Relaxed structures: P63/mmc Tm(0001) on R-3m PtCoO2(01-12)

8 cells of Tm(0001) on 5 of PtCoO2(01-12), with [1-100] along [01-1-1]; the film is strained by +0.2% and −0.8% in the plane and +0.3% along its normal. The learned potential PET-MAD placed the film on the substrate, for up to three pairs of terminations. DFT then relaxed up to 6 Å on each side of the interface, with the rest of the substrate held and the rest of the film rigid, and the same atoms of each slab alone.

The interface (Co25O50Pt25Tm40), relaxed in r2SCAN+rVV10:
140
Lattice="0 6.1582 0 -14.0768 0 0 0 0 38.4" pbc="T T F"
O -12.667 2.413 7.327
O -9.852 2.413 7.327
O -7.036 2.413 7.327
O -4.221 2.413 7.327
O -1.406 2.413 7.327
Co -14.074 3.49 7.838
Co -11.259 3.49 7.838
Co -8.443 3.49 7.838
Co -5.628 3.49 7.838
Co -2.812 3.49 7.838
Pt -12.668 0.534 7.882
Pt -9.852 0.534 7.882
Pt -7.037 0.534 7.882
Pt -4.222 0.534 7.882
Pt -1.406 0.534 7.882
O -12.666 4.723 8.294
O -9.851 4.723 8.294
O -7.036 4.723 8.294
O -4.22 4.723 8.294
O -1.405 4.723 8.294
O -11.261 3.092 9.643
O -8.445 3.092 9.643
O -5.63 3.092 9.643
O -2.815 3.092 9.643
O 0.001 3.092 9.643
Co -12.669 4.237 10.142
Co -9.853 4.237 10.142
Co -7.038 4.237 10.142
Co -4.223 4.237 10.142
Co -1.407 4.237 10.142
Pt -11.262 1.155 10.186
Pt -8.447 1.155 10.186
Pt -5.632 1.155 10.186
Pt -2.816 1.155 10.186
Pt -0.001 1.155 10.186
O -11.261 5.376 10.68
O -8.446 5.376 10.68
O -5.63 5.376 10.68
O -2.815 5.376 10.68
O 0 5.376 10.68
O -12.668 3.728 11.97
O -9.853 3.728 11.97
O -7.037 3.728 11.97
O -4.222 3.728 11.97
O -1.407 3.728 11.97
Pt -12.669 1.792 12.492
Pt -9.854 1.792 12.492
Pt -7.038 1.792 12.492
Pt -4.223 1.792 12.492
Pt -1.408 1.792 12.492
Co -11.261 4.871 12.492
Co -8.446 4.871 12.492
Co -5.631 4.871 12.492
Co -2.815 4.871 12.492
Co 0 4.871 12.492
O -12.676 6.021 13.031
O -9.858 6.023 12.995
O -7.034 6.023 12.995
O -4.216 6.021 13.031
O -1.408 6.021 13.049
O -11.269 4.383 14.313
O -8.446 4.398 14.299
O -5.623 4.383 14.313
O -2.809 4.364 14.334
O -0.006 4.364 14.334
Pt -11.284 2.438 14.778
Pt -5.608 2.438 14.778
Pt -2.803 2.417 14.833
Pt -0.013 2.417 14.833
Pt -8.446 2.454 14.755
Co -9.853 5.554 14.812
Co -7.039 5.554 14.813
Co -12.676 5.53 14.863
Co -4.216 5.53 14.863
Co -1.407 5.522 14.895
O -8.446 0.546 15.247
O -11.279 0.532 15.296
O -5.613 0.531 15.296
O -2.809 0.508 15.399
O -0.005 0.508 15.399
O -9.8 5.079 16.646
O -7.092 5.079 16.646
O -12.619 4.99 16.767
O -4.274 4.99 16.768
O -1.408 4.975 16.837
Pt -9.837 3.148 17.12
Pt -7.056 3.148 17.12
Pt -12.614 2.99 17.239
Pt -4.278 2.989 17.239
Co -8.446 0.083 17.256
Pt -1.408 2.96 17.319
Co -11.167 6.153 17.264
Co -5.725 6.153 17.263
Co -14.014 6.089 17.409
Co -2.879 6.089 17.41
O -9.822 1.227 17.608
O -7.07 1.226 17.607
O -12.535 1.059 17.992
O -4.357 1.059 17.992
O -1.408 1.014 18.111
Tm -8.445 4.567 19.145
Tm -12.152 4.833 19.182
Tm -4.739 4.832 19.182
Tm -1.407 4.912 19.252
Tm -10.418 1.545 19.528
Tm -6.472 1.545 19.526
Tm -13.858 1.766 19.519
Tm -3.033 1.766 19.52
Tm -8.445 0.637 22.318
Tm -13.729 3.825 22.302
Tm -10.218 3.773 22.256
Tm -6.671 3.772 22.255
Tm -3.159 3.825 22.302
Tm -12.001 0.701 22.391
Tm -4.889 0.7 22.391
Tm -1.406 0.729 22.416
Tm -13.723 1.738 25.052
Tm -10.204 1.738 25.052
Tm -6.684 1.738 25.052
Tm -3.165 1.738 25.052
Tm -11.963 4.817 25.052
Tm -8.444 4.817 25.052
Tm -4.925 4.817 25.052
Tm -1.406 4.817 25.052
Tm -11.963 0.703 27.957
Tm -8.444 0.703 27.957
Tm -4.924 0.703 27.957
Tm -1.405 0.703 27.957
Tm -13.722 3.782 27.957
Tm -10.203 3.782 27.957
Tm -6.684 3.782 27.957
Tm -3.165 3.782 27.957
Tm -13.722 1.757 30.749
Tm -10.203 1.757 30.749
Tm -6.684 1.757 30.749
Tm -3.165 1.757 30.749
Tm -11.963 4.836 30.749
Tm -8.443 4.836 30.749
Tm -4.924 4.836 30.749
Tm -1.405 4.836 30.749

The strained slab of P63/mmc Tm(0001) alone (Tm40), relaxed in r2SCAN+rVV10:
40
Lattice="0 6.1582 0 -14.0768 0 0 0 0 25.6" pbc="T T F"
Tm -13.723 1.797 7.349
Tm -6.684 1.797 7.349
Tm -11.963 4.877 7.35
Tm -8.444 4.877 7.345
Tm -1.405 4.877 7.348
Tm -10.203 1.797 7.353
Tm -3.165 1.798 7.35
Tm -4.924 4.877 7.352
Tm -8.443 0.749 10.055
Tm -1.405 0.75 10.055
Tm -11.963 0.75 10.056
Tm -4.924 0.75 10.056
Tm -13.722 3.829 10.055
Tm -10.203 3.829 10.055
Tm -6.684 3.829 10.054
Tm -3.164 3.829 10.056
Tm -13.72 1.79 12.817
Tm -10.201 1.79 12.817
Tm -6.682 1.79 12.817
Tm -3.163 1.79 12.817
Tm -11.961 4.869 12.817
Tm -8.441 4.869 12.817
Tm -4.922 4.869 12.817
Tm -1.403 4.869 12.817
Tm -11.96 0.756 15.722
Tm -8.441 0.756 15.722
Tm -4.922 0.756 15.722
Tm -1.403 0.756 15.722
Tm -13.72 3.835 15.722
Tm -10.201 3.835 15.722
Tm -6.681 3.835 15.722
Tm -3.162 3.835 15.722
Tm -13.72 1.809 18.514
Tm -10.2 1.809 18.514
Tm -6.681 1.809 18.514
Tm -3.162 1.809 18.514
Tm -11.96 4.888 18.514
Tm -8.441 4.888 18.514
Tm -4.922 4.888 18.514
Tm -1.402 4.888 18.514
